Relaxed structures: MgGa12

Films of MgGa12 with (001) faces were cut to different thicknesses. Each has the bulk's composition, and bare surfaces. The in-plane lattice was held at the bulk's, and all atoms relaxed.

The (001) surface of MgGa12 (Im-3), 3.9 Å film, relaxed in PBEsol:
13
Lattice="7.7431 0 0 0 7.7431 0 0 0 15.8873" pbc="T T F"
Ga 1.379 0 6.534
Ga 6.364 0 6.534
Ga 3.872 1.297 6.577
Ga 3.872 6.447 6.577
Ga 1.394 2.399 7.944
Ga 6.349 2.399 7.944
Mg 3.872 3.872 7.944
Ga 1.394 5.344 7.944
Ga 6.349 5.344 7.944
Ga 3.872 1.297 9.31
Ga 3.872 6.447 9.31
Ga 1.379 0 9.353
Ga 6.364 0 9.353

The (001) surface of MgGa12 (Im-3), 3.9 Å film, relaxed in r2SCAN:
13
Lattice="7.7792 0 0 0 7.7792 0 0 0 15.8873" pbc="T T F"
Ga 1.408 0 6.535
Ga 6.371 0 6.535
Ga 3.89 1.291 6.564
Ga 3.89 6.488 6.564
Ga 1.423 2.388 7.944
Ga 6.356 2.388 7.944
Mg 3.89 3.89 7.944
Ga 1.423 5.391 7.944
Ga 6.356 5.391 7.944
Ga 3.89 1.291 9.323
Ga 3.89 6.488 9.323
Ga 1.408 0 9.352
Ga 6.371 0 9.352

The (001) surface of MgGa12 (Im-3), 7.7 Å film, relaxed in PBEsol:
26
Lattice="7.7431 0 0 0 7.7431 0 0 0 19.7589" pbc="T T F"
Ga 3.872 1.265 6.876
Ga 3.872 6.478 6.876
Ga 1.327 0 6.98
Ga 6.416 0 6.98
Mg 3.872 3.872 7.464
Ga 1.357 2.503 7.824
Ga 6.386 2.503 7.824
Ga 1.357 5.24 7.824
Ga 6.386 5.24 7.824
Ga 3.872 1.468 9.547
Ga 3.872 6.275 9.547
Ga 1.432 0 9.66
Ga 6.311 0 9.66
Ga 2.439 3.872 10.099
Ga 5.304 3.872 10.099
Ga 0 2.403 10.212
Ga 0 5.34 10.212
Ga 2.515 1.368 11.935
Ga 5.228 1.368 11.935
Ga 2.515 6.375 11.935
Ga 5.228 6.375 11.935
Mg 0 0 12.294
Ga 2.545 3.872 12.779
Ga 5.198 3.872 12.779
Ga 0 2.607 12.883
Ga 0 5.136 12.883

The (001) surface of MgGa12 (Im-3), 11.6 Å film, relaxed in PBEsol:
39
Lattice="7.7431 0 0 0 7.7431 0 0 0 23.6305" pbc="T T F"
Ga 1.322 0 6.654
Ga 6.421 0 6.654
Ga 3.872 1.288 6.75
Ga 3.872 6.455 6.75
Mg 3.872 3.872 7.595
Ga 1.371 2.439 7.876
Ga 6.372 2.439 7.876
Ga 1.371 5.304 7.876
Ga 6.372 5.304 7.876
Ga 1.518 0 9.391
Ga 6.225 0 9.391
Ga 3.872 1.528 9.501
Ga 3.872 6.215 9.501
Ga 2.437 3.872 10.347
Ga 5.306 3.872 10.347
Ga 0 2.491 10.379
Ga 0 5.252 10.379
Mg 0 0 11.815
Ga 2.437 1.487 11.815
Ga 5.306 1.487 11.815
Ga 2.437 6.257 11.815
Ga 5.306 6.257 11.815
Ga 0 2.491 13.252
Ga 2.437 3.872 13.283
Ga 5.306 3.872 13.283
Ga 0 5.252 13.252
Ga 3.872 1.528 14.129
Ga 3.872 6.215 14.129
Ga 1.518 0 14.24
Ga 6.225 0 14.24
Ga 1.371 2.439 15.754
Ga 6.372 2.439 15.754
Ga 1.371 5.304 15.754
Ga 6.372 5.304 15.754
Mg 3.872 3.872 16.035
Ga 3.872 1.288 16.881
Ga 3.872 6.455 16.881
Ga 1.322 0 16.977
Ga 6.421 0 16.977
